Relaxed structures: Fm-3m NaCl(110) on Fm-3m CdO(100)

3 cells of NaCl(110) on 6 of CdO(100), with [1-1-2] along [011]; the film is strained by +3.8% and −2.1% in the plane and −0.6% along its normal. The learned potential PET-MAD placed the film on the substrate, for up to three pairs of terminations. DFT then relaxed up to 6 Å on each side of the interface, with the rest of the substrate held and the rest of the film rigid, and the same atoms of each slab alone.

The interface (60 Cd, 30 Cl, 30 Na and 60 O atoms), relaxed in r2SCAN+rVV10:
180
Lattice="6.6548 0 0 0 9.9822 0 0 0 56" pbc="T T F"
Cd 1.665 1.662 7.415
Cd 4.992 1.662 7.415
O 0 3.326 7.408
O 3.327 3.326 7.408
Cd 1.665 4.989 7.415
Cd 4.992 4.989 7.415
O 0 6.654 7.408
O 3.327 6.654 7.408
Cd 1.665 8.317 7.415
Cd 4.992 8.317 7.415
O 0 9.981 7.408
O 3.327 9.981 7.408
Cd 3.325 3.325 9.739
Cd 6.652 3.325 9.739
Cd 3.325 6.652 9.739
Cd 6.652 6.652 9.739
Cd 3.325 9.98 9.739
Cd 6.652 9.98 9.739
O 1.66 1.662 9.752
O 4.987 1.662 9.752
O 1.66 4.989 9.752
O 4.987 4.989 9.752
O 1.66 8.317 9.752
O 4.987 8.317 9.752
O 0 0 12.08
O 3.327 0 12.08
Cd 1.664 1.664 12.08
Cd 4.991 1.664 12.08
O 0 3.327 12.08
O 3.327 3.327 12.08
Cd 1.664 4.991 12.08
Cd 4.991 4.991 12.08
O 0 6.655 12.08
O 3.327 6.655 12.08
Cd 1.664 8.319 12.08
Cd 4.991 8.319 12.08
Cd 0 0 14.432
Cd 3.327 0 14.432
O 1.664 1.664 14.432
O 4.991 1.664 14.432
Cd 0 3.327 14.432
Cd 3.327 3.327 14.432
O 1.664 4.991 14.432
O 4.991 4.991 14.432
Cd 0 6.655 14.432
Cd 3.327 6.655 14.432
O 1.664 8.319 14.432
O 4.991 8.319 14.432
O 0 0 16.785
O 3.327 0 16.785
Cd 1.664 1.664 16.785
Cd 4.991 1.664 16.785
O 0 3.327 16.785
O 3.327 3.327 16.785
Cd 1.664 4.991 16.785
Cd 4.991 4.991 16.785
O 0 6.655 16.785
O 3.327 6.655 16.785
Cd 1.664 8.319 16.785
Cd 4.991 8.319 16.785
Cd 0 0 19.138
Cd 3.327 0 19.138
O 1.664 1.664 19.138
O 4.991 1.664 19.138
Cd 0 3.327 19.138
Cd 3.327 3.327 19.138
O 1.664 4.991 19.138
O 4.991 4.991 19.138
Cd 0 6.655 19.138
Cd 3.327 6.655 19.138
O 1.664 8.319 19.138
O 4.991 8.319 19.138
O 0 0 21.491
O 3.327 0 21.491
Cd 1.664 1.664 21.491
Cd 4.991 1.664 21.491
O 0 3.327 21.491
O 3.327 3.327 21.491
Cd 1.664 4.991 21.491
Cd 4.991 4.991 21.491
O 0 6.655 21.491
O 3.327 6.655 21.491
Cd 1.664 8.319 21.491
Cd 4.991 8.319 21.491
Cd 0 0 23.844
Cd 3.327 0 23.844
O 1.664 1.664 23.844
O 4.991 1.664 23.844
Cd 0 3.327 23.844
Cd 3.327 3.327 23.844
O 1.664 4.991 23.844
O 4.991 4.991 23.844
Cd 0 6.655 23.844
Cd 3.327 6.655 23.844
O 1.664 8.319 23.844
O 4.991 8.319 23.844
Cd 1.664 1.667 26.148
O 0.022 0 26.197
O 3.342 0.005 26.152
Cd 4.993 1.666 26.201
O 3.309 3.333 26.197
O 6.638 3.328 26.153
Cd 1.653 4.999 26.214
Cd 4.977 4.991 26.153
O 0.029 6.664 26.187
O 3.299 6.652 26.184
Cd 1.675 8.313 26.215
Cd 5.007 8.322 26.154
Cd 3.351 0.028 28.433
O 1.666 1.668 28.419
Cd 6.635 3.308 28.432
O 4.946 4.93 28.416
O 5.035 8.388 28.418
Cd 3.396 6.603 28.521
Cd 6.587 6.711 28.532
O 4.997 1.667 28.643
Cd 3.277 3.34 28.568
Cd 0.057 9.972 28.57
O 1.494 5.051 28.671
O 1.841 8.264 28.669
Na 5.01 1.673 31.019
Na 0.811 5.001 31.036
Na 2.558 8.327 31.033
Cl 5.037 6.662 31.102
Cl 0.473 0.038 31.217
Cl 2.903 3.317 31.219
Cl 6.181 3.361 32.908
Cl 3.846 9.968 32.905
Na 1.688 1.676 33.007
Na 3.985 5.028 32.997
Cl 1.694 6.667 32.972
Na 6.058 8.306 32.999
Cl 0.56 0.013 34.937
Na 5.015 1.679 34.884
Cl 2.816 3.345 34.936
Na 0.589 4.997 34.931
Na 2.789 8.344 34.931
Cl 5.016 6.67 34.954
Cl 3.905 0.018 36.872
Na 1.686 1.681 36.872
Cl 6.123 3.345 36.872
Na 3.905 5.009 36.872
Cl 1.686 6.672 36.872
Na 6.123 8.336 36.872
Cl 0.577 0.018 38.822
Na 5.014 1.681 38.822
Cl 2.796 3.345 38.822
Na 0.577 5.009 38.822
Cl 5.014 6.672 38.822
Na 2.796 8.336 38.822
Cl 3.905 0.018 40.772
Na 1.686 1.681 40.772
Cl 6.123 3.345 40.772
Na 3.905 5.009 40.772
Cl 1.686 6.672 40.772
Na 6.123 8.336 40.772
Cl 0.577 0.018 42.722
Na 5.014 1.681 42.722
Cl 2.796 3.345 42.722
Na 0.577 5.009 42.722
Cl 5.014 6.672 42.722
Na 2.796 8.336 42.722
Na 1.686 1.681 44.642
Na 3.904 5.008 44.642
Na 6.123 8.335 44.642
Cl 3.907 0.017 44.688
Cl 6.125 3.344 44.688
Cl 1.688 6.672 44.688
Cl 0.582 0.017 46.602
Cl 2.8 3.344 46.602
Cl 5.019 6.672 46.602
Na 5.022 1.684 46.697
Na 0.585 5.011 46.697
Na 2.803 8.338 46.697
Na 1.689 1.678 48.39
Na 3.907 5.006 48.39
Na 6.126 8.333 48.39
Cl 3.913 0.017 48.592
Cl 6.131 3.345 48.592
Cl 1.695 6.672 48.592

The strained slab of Fm-3m NaCl(110) alone (30 Cl and 30 Na atoms), relaxed in r2SCAN+rVV10:
60
Lattice="6.6548 0 0 0 9.9822 0 0 0 30.72" pbc="T T F"
Cl 0.583 0.018 6.566
Cl 2.8 3.348 6.565
Cl 5.018 6.674 6.564
Na 5.014 1.683 6.764
Na 0.573 5.011 6.764
Na 2.795 8.339 6.766
Na 3.908 5.013 8.45
Na 1.69 1.685 8.453
Na 6.125 8.339 8.455
Cl 3.907 0.019 8.559
Cl 6.124 3.348 8.557
Cl 1.689 6.675 8.559
Cl 0.579 0.018 10.474
Na 5.015 1.681 10.519
Cl 2.796 3.345 10.472
Na 0.578 5.01 10.519
Cl 5.015 6.673 10.474
Na 2.797 8.334 10.515
Cl 3.905 0.018 12.436
Na 1.686 1.681 12.436
Cl 6.123 3.345 12.436
Na 3.905 5.009 12.436
Cl 1.686 6.672 12.436
Na 6.123 8.336 12.436
Cl 0.577 0.018 14.386
Na 5.014 1.681 14.386
Cl 2.796 3.345 14.386
Na 0.577 5.009 14.386
Cl 5.014 6.672 14.386
Na 2.796 8.336 14.386
Cl 3.905 0.018 16.336
Na 1.686 1.681 16.336
Cl 6.123 3.345 16.336
Na 3.905 5.009 16.336
Cl 1.686 6.672 16.336
Na 6.123 8.336 16.336
Cl 0.577 0.018 18.286
Na 5.014 1.681 18.286
Cl 2.796 3.345 18.286
Na 0.577 5.009 18.286
Cl 5.014 6.672 18.286
Na 2.796 8.336 18.286
Na 1.686 1.681 20.205
Na 3.904 5.008 20.205
Na 6.123 8.335 20.205
Cl 3.907 0.017 20.252
Cl 6.125 3.344 20.252
Cl 1.688 6.672 20.252
Cl 0.582 0.017 22.166
Cl 2.8 3.344 22.166
Cl 5.019 6.672 22.166
Na 5.022 1.684 22.261
Na 0.585 5.011 22.261
Na 2.803 8.338 22.261
Na 1.689 1.678 23.953
Na 3.907 5.006 23.953
Na 6.126 8.333 23.953
Cl 3.913 0.017 24.156
Cl 6.131 3.345 24.156
Cl 1.695 6.672 24.156
